Relaxed surfaces of GeNiCo8 (Cmmm)

Miller indices refer to the conventional cell with roughly a = 3.5 Å, b = 17.6 Å, c = 3.5 Å. A slab's termination, or an adsorbate's site, needn't be the most stable one. Unless it was free, the lattice is the bulk crystal's, which may come from another functional.

A (010) slab (16 Co, 2 Ge and 2 Ni atoms, net moment 29.3 μB), relaxed in r2SCAN with the first 8 atoms held:
20
Lattice="3.5208 0 0 0 3.5199 0 0 0 29.9813" pbc="T T F"
Co 0 0 12.197
Co 1.76 1.76 12.199
Ge 1.76 0 14.06
Ni 0 1.76 14.06
Co 0 0 15.923
Co 1.76 1.76 15.921
Co 1.76 0 17.636
Co 0 1.76 17.647
Co 1.76 0 7.021
Co 0 1.76 7.021
Co 0 0 8.72
Co 1.76 1.76 8.72
Co 1.76 0 10.488
Co 0 1.76 10.474
Co 0 0 19.393
Co 1.76 1.76 19.397
Co 1.76 0 21.108
Co 0 1.76 21.107
Ni 1.76 1.76 22.938
Ge 0 0 22.951

A (151) slab (48 Co, 6 Ge and 6 Ni atoms, net moment 87.9 μB), relaxed in r2SCAN:
60
Lattice="4.9786 0 0 1.2463 10.8691 0 0 0 24.3173" pbc="T T F"
Ge 2.473 4.248 6.896
Co 1.248 2.031 7.064
Co 3.704 2.048 7.113
Ni 4.968 4.263 7.098
Co 1.233 6.464 7.134
Co 3.749 6.47 7.135
Co 4.976 8.614 7.145
Co 1.262 10.769 7.128
Co 3.732 10.759 7.087
Co 2.49 8.637 7.157
Co 1.262 0.6 9.032
Co 3.737 0.602 9.023
Ni 2.49 2.869 9.124
Ge 4.991 2.857 9.108
Co 1.255 5.092 9.121
Co 3.723 5.088 9.119
Co 2.489 7.212 9.094
Co 4.984 7.218 9.091
Co 1.247 9.356 9.093
Co 3.741 9.37 9.089
Ge 2.492 1.416 11.133
Ni 4.983 1.417 11.114
Co 4.98 5.777 11.136
Co 1.246 7.934 11.138
Co 3.737 7.92 11.125
Co 2.497 10.053 11.109
Co 4.979 10.057 11.112
Co 1.239 3.664 11.193
Co 3.744 3.663 11.197
Co 2.491 5.781 11.15
Co 2.497 8.63 13.124
Co 4.971 8.631 13.121
Ni 2.485 0.008 13.204
Ge 4.977 0.01 13.184
Co 1.239 2.241 13.208
Co 3.736 2.238 13.206
Co 2.49 4.361 13.179
Co 4.978 4.374 13.192
Co 1.246 6.514 13.167
Co 3.735 6.518 13.182
Co 2.489 2.938 15.224
Co 4.974 2.925 15.228
Co 1.247 5.083 15.223
Co 3.731 5.077 15.226
Co 2.481 7.203 15.196
Co 4.992 7.206 15.198
Ni 1.246 9.425 15.193
Ge 3.724 9.437 15.209
Co 1.228 0.825 15.286
Co 3.731 0.824 15.294
Co 2.475 1.526 17.189
Co 4.982 1.536 17.231
Co 1.247 3.657 17.16
Co 3.739 3.681 17.172
Co 2.503 5.831 17.183
Co 4.966 5.825 17.182
Ni 3.747 8.031 17.22
Co 5.011 10.247 17.205
Co 2.488 10.263 17.254
Ge 1.263 8.047 17.421

A (131) slab (40 Co, 5 Ge and 5 Ni atoms, net moment 73.9 μB), relaxed in r2SCAN:
50
Lattice="4.9786 0 0 -1.2437 9.6619 0 0 0 25.0311" pbc="T T F"
Co -0.001 6.041 7.185
Co 2.481 6.024 7.168
Co 1.276 3.984 7.557
Co 3.728 3.979 7.57
Ge 0.008 1.807 7.775
Ni 2.498 1.867 8.026
Co 0 9.393 8.403
Co 2.505 9.387 8.399
Co 3.739 7.331 8.769
Co 1.253 7.359 8.787
Co 0.004 5.213 9.315
Co 2.497 5.22 9.301
Co 1.236 3.144 9.798
Co 3.748 3.148 9.807
Ni -0.001 0.98 10.224
Ge 2.491 0.974 10.284
Co 0.001 8.421 10.618
Co 2.491 8.42 10.62
Co 1.247 6.349 11.111
Co 3.735 6.37 11.113
Co 2.49 4.249 11.604
Co 0.002 4.257 11.625
Co 1.244 2.201 12.12
Co 3.733 2.198 12.124
Ge 0 0 12.516
Ni 2.489 0 12.516
Co 0.002 7.464 12.907
Co 2.491 7.461 12.911
Co 1.245 5.413 13.427
Co 3.733 5.405 13.407
Co 0 3.292 13.919
Co 2.488 3.313 13.92
Co 1.244 1.242 14.411
Co 3.734 1.241 14.413
Ge 1.243 8.688 14.748
Ni 3.736 8.682 14.807
Co -0.013 6.514 15.224
Co 2.499 6.518 15.233
Co 1.238 4.441 15.73
Co 3.731 4.449 15.716
Co 2.482 2.303 16.244
Co -0.004 2.331 16.262
Co 1.23 0.274 16.632
Co 3.734 0.269 16.628
Ni 1.236 7.795 17.005
Ge 3.726 7.854 17.256
Co 0.007 5.683 17.462
Co 2.459 5.678 17.474
Co 3.736 3.621 17.846
Co 1.253 3.638 17.863

A (111) slab (40 Co, 5 Ge and 5 Ni atoms, net moment 73.7 μB), relaxed in r2SCAN:
50
Lattice="4.9786 0 0 1.245 8.9977 0 0 0 25.8319" pbc="T T F"
Co 1.262 2.262 7.23
Co 3.784 2.311 7.177
Co 3.734 5.724 7.65
Co 1.247 5.747 7.659
Ge 2.493 0.214 7.865
Ni 4.967 0.312 8.037
Co 2.496 3.876 8.48
Co 4.989 3.871 8.456
Co 2.506 7.349 8.927
Co 4.969 7.343 8.932
Co 1.25 1.979 9.524
Co 3.721 1.99 9.497
Co 3.743 5.437 9.954
Co 1.249 5.458 9.958
Ni 2.495 0.012 10.448
Ge 1.248 8.979 10.462
Co 4.98 3.529 10.936
Co 2.491 3.546 10.953
Co 2.493 6.979 11.393
Co 4.98 6.98 11.396
Co 1.242 1.666 11.967
Co 3.738 1.67 11.957
Co 1.244 5.103 12.422
Co 3.733 5.118 12.419
Ni 1.244 8.653 12.916
Ge 3.734 8.653 12.916
Co 2.489 3.191 13.413
Co 4.979 3.206 13.41
Co 2.484 6.639 13.874
Co 4.98 6.643 13.865
Co 1.242 1.329 14.436
Co 3.729 1.33 14.438
Co 1.242 4.78 14.896
Co 3.731 4.763 14.879
Ge 1.24 8.327 15.369
Ni 3.727 8.297 15.384
Co 2.479 2.872 15.878
Co 4.973 2.851 15.873
Co 2.502 6.319 16.335
Co 4.972 6.33 16.307
Co 1.253 0.966 16.899
Co 3.716 0.96 16.905
Co 1.234 4.438 17.376
Co 3.726 4.433 17.352
Ni 1.255 7.997 17.795
Ge 3.729 8.095 17.966
Co 2.489 2.585 18.182
Co 4.975 2.562 18.172
Co 4.96 6.047 18.602
Co 2.438 5.998 18.655

A (010) slab (64 Co, 8 Ge and 8 Ni atoms, net moment 117.4 μB), relaxed in r2SCAN:
80
Lattice="4.9786 0 0 -0.0026 9.9571 0 0 0 31.8424" pbc="T T F"
Ni 2.486 0.166 7.139
Ni 0.002 2.321 7.138
Ge 2.491 2.582 7.084
Ge 4.974 9.861 7.084
Co 1.216 3.761 8.824
Co 3.761 3.759 8.824
Co 1.27 8.685 8.826
Co 3.703 8.687 8.825
Co 1.244 1.244 8.93
Co 3.734 1.244 8.931
Co 1.243 6.223 8.9
Co 3.732 6.223 8.895
Co 0 2.515 10.594
Co 2.489 2.515 10.597
Co 2.49 4.971 10.577
Co 4.976 4.973 10.581
Co 2.489 7.473 10.582
Co 4.974 7.475 10.577
Co 2.486 9.932 10.594
Co 4.975 9.931 10.598
Co 1.245 1.245 12.324
Co 3.734 1.245 12.337
Co 3.734 3.743 12.341
Co 1.243 6.223 12.332
Co 3.732 6.223 12.346
Co 3.731 8.704 12.342
Co 1.245 3.742 12.35
Co 1.241 8.705 12.351
Co 0 0.001 14.054
Co 2.489 0.003 14.055
Co 0 2.488 14.056
Co 2.489 2.49 14.053
Co 0 4.98 14.066
Co 2.487 4.982 14.061
Co -0.002 7.464 14.06
Co 2.486 7.464 14.066
Ni 1.246 1.246 15.921
Ge 3.733 1.247 15.919
Ge 1.245 3.732 15.924
Ni 3.732 3.732 15.922
Ni 1.242 6.222 15.925
Ge 3.733 6.222 15.924
Ge 1.241 8.714 15.918
Ni 3.733 8.714 15.917
Co -0.001 2.491 17.786
Co 2.489 2.488 17.789
Co -0.001 4.977 17.788
Co 2.488 4.975 17.788
Co -0.002 7.472 17.783
Co 2.489 7.471 17.776
Co 2.487 9.954 17.782
Co 4.975 9.955 17.777
Co 1.243 1.236 19.502
Co 3.732 1.237 19.492
Co 1.244 3.733 19.506
Co 3.733 3.734 19.518
Co 1.244 6.232 19.5
Co 3.734 6.231 19.492
Co 1.243 8.713 19.497
Co 3.732 8.713 19.511
Co 2.488 2.463 21.245
Co 4.977 2.464 21.248
Co -0.001 5.004 21.244
Co 2.489 5.004 21.248
Co 0.002 0.005 21.261
Co 2.487 0.007 21.265
Co 0.001 7.461 21.266
Co 2.486 7.463 21.26
Co 1.244 3.734 22.911
Co 3.733 3.734 22.912
Co 1.243 8.713 22.947
Co 3.732 8.712 22.942
Co 1.216 1.22 23.018
Co 3.761 1.218 23.018
Co 1.272 6.249 23.017
Co 3.705 6.25 23.017
Ni 4.975 2.658 24.704
Ni 2.491 4.813 24.704
Ge 2.487 2.397 24.759
Ge 0.001 5.074 24.758
